Relaxed point defects in GeSi (F-43m)

Each is one defect in a periodic cell, named by the atoms that it adds and removes. Nearby atoms may have rearranged, and its site needn't be the most stable one. Unless it was free, the lattice is the bulk crystal's, which may come from another functional.

One interstitial H atom (Ge16HSi16), relaxed in r2SCAN with the lattice free:
33
Lattice="-5.538 5.538 5.538 -5.551 -5.5639 5.551 5.551 -5.551 5.5639" pbc="T T T"
Ge 0.004 -0.032 0.095
Ge -0.036 -2.761 2.803
Si 1.395 -1.422 4.205
Si -1.397 1.369 4.164
Si -4.178 4.15 4.178
Ge 2.862 -2.889 5.447
Ge -2.804 -2.797 5.539
Ge -2.781 2.754 5.549
Ge -0.036 -5.533 5.575
Ge -0.014 -0.013 5.569
Si -1.436 -6.915 6.945
Si 1.395 -4.131 6.914
Si -1.434 -1.401 6.935
Si -4.215 1.396 6.932
Si 4.115 -6.942 6.985
Si -4.188 -4.155 6.972
Ge 0.004 -8.241 8.304
Ge 2.733 -5.533 8.345
Ge -5.597 -2.774 8.332
Ge -0.014 -2.767 8.322
Ge -2.889 -0.045 8.291
Ge -2.818 -5.555 8.354
H -0.201 0.173 8.509
Si -1.116 1.088 9.424
Si 1.363 -6.915 9.745
Si -1.397 -4.171 9.705
Si -4.215 -1.404 9.732
Si -6.958 1.356 9.692
Ge -0.046 -5.555 11.126
Ge -2.781 -2.787 11.09
Si -1.448 -6.986 12.465
Si -4.178 -4.157 12.486
Ge -2.812 -5.577 13.873

One interstitial Cu atom (CuGe32Si32), relaxed in r2SCAN with the lattice free:
65
Lattice="0 0 -11.106 11.106 0 0 0 -11.106 0" pbc="T T T"
Ge 2.761 -8.348 -11.064
Ge 8.314 -8.348 -11.091
Ge 5.539 -5.57 -11.092
Ge 11.067 -5.549 -11.07
Ge 2.761 -2.795 -11.091
Ge 8.314 -2.795 -11.094
Ge 5.561 -0.042 -11.07
Ge 11.089 -0.021 -11.092
Si 1.364 -9.745 -9.696
Si 6.932 -9.734 -9.699
Si 4.158 -6.951 -9.696
Si 9.696 -6.963 -9.699
Si 1.375 -4.177 -9.699
Si 6.927 -4.182 -9.704
Si 4.146 -1.414 -9.699
Si 9.701 -1.408 -9.704
Ge 5.539 -8.348 -8.317
Ge 11.088 -8.348 -8.317
Ge 2.761 -5.57 -8.317
Ge 8.314 -5.572 -8.317
Ge 5.537 -2.795 -8.317
Ge 11.091 -2.795 -8.317
Ge 2.761 -0.021 -8.317
Ge 8.314 -0.018 -8.317
Si 4.158 -9.745 -6.938
Si 9.696 -9.734 -6.935
Si 1.364 -6.951 -6.938
Si 6.932 -6.963 -6.935
Si 4.146 -4.177 -6.935
Si 9.701 -4.182 -6.93
Si 1.375 -1.414 -6.935
Si 6.927 -1.408 -6.93
Ge 2.761 -8.348 -5.569
Ge 5.561 -5.549 -5.564
Ge 11.067 -0.042 -5.564
Ge 8.314 -8.348 -5.542
Ge 11.089 -5.57 -5.542
Ge 2.761 -2.795 -5.542
Ge 8.314 -2.795 -5.54
Ge 5.539 -0.021 -5.542
Si 1.35 -9.76 -4.175
Si 6.935 -9.745 -4.161
Si 9.693 -6.951 -4.161
Si 4.172 -6.937 -4.175
Si 1.364 -4.174 -4.161
Si 4.158 -1.416 -4.161
Si 6.932 -4.177 -4.149
Si 9.696 -1.414 -4.149
Cu 2.761 -8.348 -2.764
Ge 5.566 -8.348 -2.764
Ge 11.061 -8.348 -2.764
Ge 8.314 -5.57 -2.764
Ge 2.761 -5.543 -2.764
Ge 5.539 -2.795 -2.764
Ge 11.088 -2.795 -2.764
Ge 2.761 -0.048 -2.764
Ge 8.314 -0.021 -2.764
Si 4.172 -9.76 -1.353
Si 9.693 -9.745 -1.367
Si 6.935 -6.951 -1.367
Si 1.35 -6.937 -1.353
Si 4.158 -4.174 -1.367
Si 9.696 -4.177 -1.378
Si 1.364 -1.416 -1.367
Si 6.932 -1.414 -1.378

One interstitial Li atom (Ge32LiSi32), relaxed in r2SCAN with the lattice free:
65
Lattice="0 0 -11.1027 11.1027 0 0 0 -11.1027 0" pbc="T T T"
Ge 2.827 -8.279 -11.066
Ge 11.063 -0.043 -11.066
Si 1.393 -9.712 -9.7
Si 6.945 -9.712 -9.724
Si 4.204 -6.902 -9.689
Si 9.718 -6.934 -9.721
Si 1.393 -4.161 -9.724
Si 6.945 -4.161 -9.72
Si 4.172 -1.388 -9.721
Si 9.686 -1.42 -9.689
Ge 8.324 -11.094 -8.327
Ge 5.565 -8.33 -8.327
Ge 11.101 -8.318 -8.332
Ge 2.776 -5.54 -8.327
Ge 8.332 -5.548 -8.335
Ge 0.011 -2.781 -8.327
Ge 5.558 -2.774 -8.335
Ge 2.788 -0.004 -8.332
Si 4.168 -9.712 -6.948
Si 9.722 -9.712 -6.948
Si 1.393 -6.938 -6.948
Si 6.945 -6.933 -6.948
Si 4.173 -4.161 -6.948
Si 9.717 -4.161 -6.948
Si 1.393 -1.384 -6.948
Si 6.945 -1.389 -6.948
Ge 5.565 -11.094 -5.568
Ge 2.788 -8.318 -5.564
Ge 8.324 -8.33 -5.568
Ge 0.011 -5.54 -5.568
Ge 5.558 -5.548 -5.561
Ge 2.776 -2.781 -5.568
Ge 8.332 -2.774 -5.561
Ge 11.101 -0.004 -5.564
Si 1.393 -9.712 -4.195
Si 6.945 -9.712 -4.171
Si 4.172 -6.934 -4.175
Si 9.686 -6.902 -4.207
Si 1.393 -4.161 -4.171
Si 6.945 -4.161 -4.176
Si 4.204 -1.42 -4.207
Si 9.718 -1.388 -4.175
Ge 5.561 -8.318 -2.791
Ge 11.063 -8.279 -2.83
Ge 2.788 -5.545 -2.791
Ge 8.324 -5.54 -2.779
Ge 5.565 -2.781 -2.779
Ge 11.101 -2.777 -2.791
Ge 2.827 -0.043 -2.83
Ge 8.329 -0.004 -2.791
Li 1.393 -9.712 -1.396
Si 4.192 -9.712 -1.396
Si 9.697 -9.712 -1.396
Si 1.393 -6.914 -1.396
Si 6.945 -6.938 -1.396
Si 4.168 -4.161 -1.396
Si 9.722 -4.161 -1.396
Si 1.393 -1.408 -1.396
Si 6.945 -1.384 -1.396
Ge 8.329 -8.318 -0.002
Ge 5.565 -5.54 -0.014
Ge 11.101 -5.545 -0.002
Ge 2.788 -2.777 -0.002
Ge 8.324 -2.781 -0.014
Ge 5.561 -0.004 -0.002

One interstitial C atom (CGe32Si32), relaxed in r2SCAN with the lattice free:
65
Lattice="0 -0.0416 -11.051 11.2533 0 0 0 -11.051 -0.0417" pbc="T T T"
Ge 2.72 -8.282 -11.072
Ge 8.525 -2.877 -11.049
Si 3.965 -1.255 -9.844
Si 1.344 -9.673 -9.678
Si 4.193 -6.95 -9.715
Si 9.844 -6.887 -9.679
Si 1.367 -4.21 -9.684
Si 6.991 -4.146 -9.707
Si 9.87 -1.426 -9.673
Si 7.255 -9.585 -9.591
Ge 5.557 -2.643 -8.455
Ge 2.72 -11.067 -8.287
Ge 5.601 -8.336 -8.341
Ge 11.215 -8.288 -8.293
Ge 2.809 -5.556 -8.315
Ge 8.389 -5.533 -8.313
Ge 11.247 -2.813 -8.285
Ge 8.525 -0.049 -8.222
Si 4.193 -9.71 -6.955
Si 4.211 -4.112 -6.987
Si 6.991 -1.392 -6.952
Si 9.844 -9.674 -6.892
Si 1.4 -6.921 -6.927
Si 6.992 -6.935 -6.94
Si 9.81 -4.173 -6.926
Si 1.367 -1.415 -6.888
Ge 2.809 -8.31 -5.561
Ge 5.59 -5.547 -5.552
Ge 11.231 -5.547 -5.552
Ge 8.389 -2.786 -5.565
Ge 8.389 -8.308 -5.538
Ge 2.809 -2.784 -5.543
Ge 5.61 -0.021 -5.531
Ge 11.243 -0.021 -5.531
Si 1.367 -9.679 -4.216
Si 6.991 -9.701 -4.151
Si 9.81 -6.921 -4.178
Si 1.4 -4.172 -4.177
Si 6.992 -4.158 -4.164
Si 9.844 -1.42 -4.212
Si 4.211 -6.982 -4.117
Si 4.193 -1.383 -4.149
Ge 8.525 -11.044 -2.882
Ge 11.247 -8.28 -2.818
Ge 8.389 -5.56 -2.791
Ge 2.809 -5.538 -2.789
Ge 5.601 -2.757 -2.763
Ge 11.215 -2.805 -2.81
Ge 2.72 -0.027 -2.816
Ge 5.557 -8.45 -2.649
Si 7.255 -1.508 -1.513
Si 9.87 -9.668 -1.431
Si 1.367 -6.883 -1.42
Si 6.991 -6.947 -1.397
Si 9.844 -4.206 -1.425
Si 4.193 -4.144 -1.389
Si 1.344 -1.421 -1.426
Si 3.965 -9.839 -1.26
Ge 8.525 -8.217 -0.054
Ge 5.61 -5.526 -0.026
Ge 11.243 -5.526 -0.026
Ge 2.72 -2.811 -0.032
Ge 0.004 0 -0.006
C 4.495 0 -0.006
Ge 6.34 0 -0.006
